Relaxed crystal structures

RbAu4In6 (P-6m2), relaxed in PBE:
{"group": "P-6m2", "cell": {"a": 8.238, "c": 4.619}, "sites": [["Rb", "1a", 0, 0, 0], ["Au", "1c", "1/3", "2/3", 0], ["Au", "3k", 0.7937, 0.2063, 0.5], ["In", "3j", 0.5352, 0.4648, 0], ["In", "3k", 0.1975, 0.8025, 0.5]]}

Rb2AuBi (Cmcm), relaxed in PBE:
{"group": "Cmcm", "cell": {"a": 11.396, "b": 7.988, "c": 7.296}, "sites": [["Au", "4a", 0, 0, 0], ["Bi", "4c", 0, 0.2616, 0.25], ["Rb", "8g", 0.1679, 0.6871, 0.25]]}

CsRbAu2 (Fm-3m), relaxed in PBE:
{"group": "Fm-3m", "cell": {"a": 8.58}, "sites": [["Cs", "4a", 0, 0, 0], ["Rb", "4b", 0.5, 0.5, 0.5], ["Au", "8c", 0.25, 0.25, 0.25]]}

CsRbAu2 (R-3m), relaxed in PBE:
{"group": "R-3m", "cell": {"a": 5.145, "c": 25.206}, "sites": [["Rb", "3a", 0, 0, 0], ["Cs", "3b", 0, 0, 0.5], ["Au", "6c", 0, 0, 0.2536]]}

Cs3RbAu4 (Pm-3m), relaxed in PBE:
{"group": "Pm-3m", "cell": {"a": 7.361}, "sites": [["Rb", "1a", 0, 0, 0], ["Cs", "3c", 0, 0.5, 0.5], ["Au", "1b", 0.5, 0.5, 0.5], ["Au", "3d", 0.5, 0, 0]]}

CsRbAu2 (I-42d), relaxed in PBE:
{"group": "I-42d", "cell": {"a": 8.097, "c": 16.142}, "sites": [["Rb", "4a", 0, 0, 0], ["Cs", "4b", 0, 0, 0.5], ["Au", "8d", 0.237, 0.25, 0.125]]}

CsRb4Au5 (I4/m), relaxed in PBE:
{"group": "I4/m", "cell": {"a": 11.366, "c": 7.195}, "sites": [["Cs", "2a", 0, 0, 0], ["Rb", "8h", 0.1992, 0.3981, 0], ["Au", "2b", 0, 0, 0.5], ["Au", "8h", 0.3062, 0.1032, 0]]}

CsRbAu2 (P-3m1), relaxed in PBE:
{"group": "P-3m1", "cell": {"a": 4.99, "c": 8.921}, "sites": [["Rb", "1a", 0, 0, 0], ["Cs", "1b", 0, 0, 0.5], ["Au", "2d", "1/3", "2/3", 0.2408]]}

Rb4KAu5 (I4/m), relaxed in PBE:
{"group": "I4/m", "cell": {"a": 11.176, "c": 7.073}, "sites": [["K", "2a", 0, 0, 0], ["Rb", "8h", 0.2006, 0.402, 0], ["Au", "2b", 0, 0, 0.5], ["Au", "8h", 0.293, 0.097, 0]]}

CsRbAu2 (Amm2), relaxed in PBE:
{"group": "Amm2", "cell": {"a": 5.035, "b": 5.011, "c": 12.707}, "sites": [["Rb", "2a", 0, 0, 0.402], ["Au", "2a", 0, 0, 0.1006], ["Cs", "2b", 0.5, 0, 0.6817], ["Au", "2b", 0.5, 0, 0.9751]]}
